Relaxed point defects in Ti4NC3 (I4/mmm)

Each is one defect in a periodic cell, named by the atoms that it adds and removes. Nearby atoms may have rearranged, and its site needn't be the most stable one. Unless it was free, the lattice is the bulk crystal's, which may come from another functional.

Cu in place of one Ti atom (C30CuN10Ti39, net moment 0.8 μB), relaxed in r2SCAN:
80
Lattice="8.6029 -4.3014 0 4.3014 8.6029 0 -6.4521 -2.1507 8.6018" pbc="T T T"
C 4.306 -2.145 0.002
Ti 6.477 -2.147 0.02
Ti 0.003 -0.002 0.03
C 2.143 0.003 0.009
Ti 4.304 0.002 0.01
C 6.466 0.001 0.009
Ti 8.605 0.006 0.03
C 4.303 2.149 0.002
Ti 2.132 2.151 0.019
Ti 6.462 2.156 0
Ti 10.757 2.152 0
C 2.145 4.298 0.008
Ti 4.298 4.292 0.005
Ti 8.613 4.314 0.006
C 10.766 4.309 0.008
Ti 6.449 6.45 0
Ti 4.302 -2.138 2.148
N 0.003 -0.146 2.13
N 4.304 0.002 2.136
N 8.605 0.149 2.13
Ti 4.305 2.141 2.148
N 4.303 4.285 2.136
N 8.608 4.321 2.136
Ti 6.496 -4.293 2.152
C 2.163 -2.16 2.163
C 6.448 -2.146 2.165
Ti 2.112 -0.002 2.151
Ti 6.497 0.005 2.152
C 2.161 2.149 2.165
Cu 0.003 2.152 2.154
C 6.445 2.163 2.163
Ti 8.616 2.187 2.157
Ti 2.113 4.297 2.152
Ti 6.455 4.303 2.153
Ti 4.294 6.419 2.157
C 2.154 6.454 2.163
Ti 4.312 -4.287 4.305
C 0.002 -2.162 4.308
Ti 2.148 -2.152 4.296
C 4.307 -2.145 4.301
Ti 6.476 -2.147 4.267
C -2.138 0.008 4.297
Ti 0.004 0 4.292
C 2.143 0.003 4.294
Ti 4.304 0.002 4.295
C 6.466 0.001 4.294
C 4.302 2.149 4.302
C 0.004 2.153 4.317
Ti 2.133 2.15 4.269
Ti 6.461 2.156 4.296
C 8.607 2.165 4.308
Ti 0.002 4.305 4.293
C 2.144 4.298 4.297
Ti 4.297 4.291 4.305
C 6.455 4.303 4.31
Ti 2.154 6.454 4.301
C 4.306 -4.297 6.442
C 0.004 0 6.438
Ti 2.155 0.007 6.447
C 4.305 0.002 6.438
Ti 6.455 -0.004 6.447
C 0.003 4.305 6.438
C 4.304 4.301 6.442
Ti 2.154 -4.299 6.452
Ti 0.006 -2.152 6.456
N -2.147 -2.149 6.469
N 2.155 -2.147 6.467
Ti 4.3 -2.149 6.451
Ti -2.146 0.004 6.451
N -2.148 2.151 6.47
Ti 0.003 2.153 6.451
N 2.155 2.154 6.47
Ti 4.31 2.152 6.451
N 6.455 2.151 6.467
Ti 2.153 4.301 6.452
Ti -0.001 6.458 6.456
C 2.154 -4.3 8.592
C 2.155 0.015 8.596
C 0.003 2.152 8.597
C -2.149 4.289 8.596

Cu in place of one C atom (C29CuN10Ti40), relaxed in r2SCAN:
80
Lattice="8.6029 -4.3014 0 4.3014 8.6029 0 -6.4521 -2.1507 8.6018" pbc="T T T"
C 4.301 -2.151 0.005
Ti 6.45 -2.169 0.027
C 8.604 -2.153 0.005
Ti 0 0 0.017
C 2.148 -0.001 0.005
Ti 10.772 2.149 0.027
Ti 2.132 2.153 0.027
C 2.151 4.301 0.005
C 10.756 4.302 0.005
C 4.301 6.454 0.005
Ti 6.454 6.47 0.027
Ti 6.452 2.151 0.18
Ti 6.417 -4.302 2.14
N 0 0 2.107
Ti 2.186 0.001 2.14
N 4.301 -0.005 2.142
N 8.608 -0.001 2.142
Ti -0.001 2.186 2.14
N 4.297 4.302 2.142
N 8.603 4.306 2.142
Ti 4.302 6.417 2.14
C 2.156 -2.153 2.159
Ti 4.301 -2.151 2.153
C 6.447 -2.149 2.159
Ti 6.444 -0.02 2.169
Ti 8.623 2.143 2.169
C 2.153 2.156 2.159
Ti 4.281 2.159 2.169
C 6.452 2.151 2.178
Ti 2.151 4.301 2.153
Ti 6.46 4.322 2.169
C 2.149 6.447 2.159
Ti 0 0 4.071
Ti 4.285 -4.304 4.273
C 4.301 -2.151 4.296
Ti 6.457 -2.163 4.304
C 0 -2.146 4.305
Ti 2.146 -2.139 4.304
C -2.146 0 4.305
C 2.146 0 4.305
Ti 4.318 0.002 4.273
C 6.45 0.003 4.3
C 0 2.146 4.305
Ti 2.139 2.146 4.304
C 8.6 2.149 4.3
C 4.305 2.153 4.3
Ti 6.452 2.151 4.303
Ti -0.002 4.318 4.273
C 2.151 4.301 4.296
Ti 4.304 4.285 4.273
C 6.454 4.298 4.3
Ti 2.163 6.457 4.304
C 4.278 -4.298 6.444
Ti 0.012 -2.343 6.45
Ti -2.343 -0.012 6.45
Cu 0 0 6.416
Ti 2.343 0.012 6.45
C 4.325 -0.004 6.444
Ti -0.012 2.343 6.45
C 0.004 4.325 6.444
C 4.298 4.278 6.444
Ti 2.158 -4.325 6.452
N -2.156 -2.157 6.464
N 2.157 -2.156 6.464
Ti 4.301 -2.151 6.451
Ti 6.445 0.024 6.452
N -2.157 2.156 6.464
N 2.156 2.157 6.464
Ti 4.325 2.158 6.452
N 6.452 2.151 6.464
Ti 2.151 4.301 6.451
Ti -0.024 6.445 6.452
Ti -2.139 -2.143 8.598
C 0 -2.146 8.598
Ti 2.143 -2.139 8.598
C -2.146 0 8.598
C 2.146 0 8.598
Ti -2.143 2.139 8.598
C 0 2.146 8.598
Ti 2.139 2.143 8.598

Cu in place of one N atom (C30CuN9Ti40), relaxed in r2SCAN:
80
Lattice="8.6029 -4.3014 0 4.3014 8.6029 0 -6.4521 -2.1507 8.6018" pbc="T T T"
Ti 6.457 -2.163 0.007
Ti 2.138 2.146 0.007
Ti 6.452 2.151 0.012
Ti 10.766 2.156 0.007
Ti 6.447 6.465 0.007
Cu 0 0 2.112
N 4.333 -0.003 2.142
N 8.606 0.031 2.142
N 4.299 4.27 2.142
N 8.572 4.304 2.142
Ti 6.232 -4.311 2.151
C 2.153 -2.151 2.161
Ti 4.301 -2.151 2.152
C 6.45 -2.15 2.161
Ti 2.371 0.009 2.151
Ti 6.427 0.016 2.153
Ti 8.587 2.126 2.153
C 2.151 2.153 2.161
Ti 4.317 2.176 2.153
C 6.452 2.151 2.162
Ti -0.009 2.371 2.151
Ti 2.151 4.301 2.152
Ti 6.477 4.286 2.153
Ti 4.311 6.232 2.151
C 2.15 6.45 2.161
Ti 4.284 -4.301 4.335
C 0 -2.152 4.307
C 4.301 -2.151 4.307
Ti 6.46 -2.164 4.289
Ti 2.143 -2.138 4.289
C -2.152 0 4.307
C 2.152 0 4.307
Ti 4.319 -0.001 4.335
C 6.451 0.002 4.308
Ti 2.138 2.143 4.289
C 8.601 2.15 4.308
C 0 2.152 4.307
C 4.303 2.151 4.308
Ti 6.452 2.151 4.302
Ti 0.001 4.319 4.335
C 2.151 4.301 4.307
Ti 4.301 4.284 4.335
C 6.453 4.3 4.308
Ti 2.164 6.46 4.289
Ti 0 0 4.484
Ti 2.151 -4.263 6.439
C 4.303 -4.294 6.442
C 4.3 -0.007 6.442
Ti 6.452 -0.039 6.439
Ti 4.263 2.151 6.439
N 6.452 2.151 6.422
C 0.007 4.3 6.442
C 4.294 4.303 6.442
Ti 0.039 6.452 6.439
N -2.152 -2.157 6.465
Ti -0.011 -2.172 6.47
N 2.157 -2.152 6.465
Ti 4.301 -2.151 6.453
Ti -2.172 0.011 6.47
C 0 0 6.468
Ti 2.172 -0.011 6.47
N -2.157 2.152 6.465
Ti 0.011 2.172 6.47
N 2.152 2.157 6.465
Ti 2.151 4.301 6.453
Ti 6.452 2.151 8.367
C 2.15 -4.3 8.596
C 4.301 -2.151 8.596
C -4.3 -2.15 8.596
Ti -2.135 -2.147 8.57
C -0.002 -2.148 8.598
Ti 2.147 -2.135 8.57
C -2.148 0.002 8.598
C 2.148 -0.002 8.598
Ti -2.147 2.135 8.57
C 0.002 2.148 8.598
Ti 2.135 2.147 8.57
C 4.3 2.15 8.596
C -2.15 4.3 8.596
C 2.151 4.301 8.596
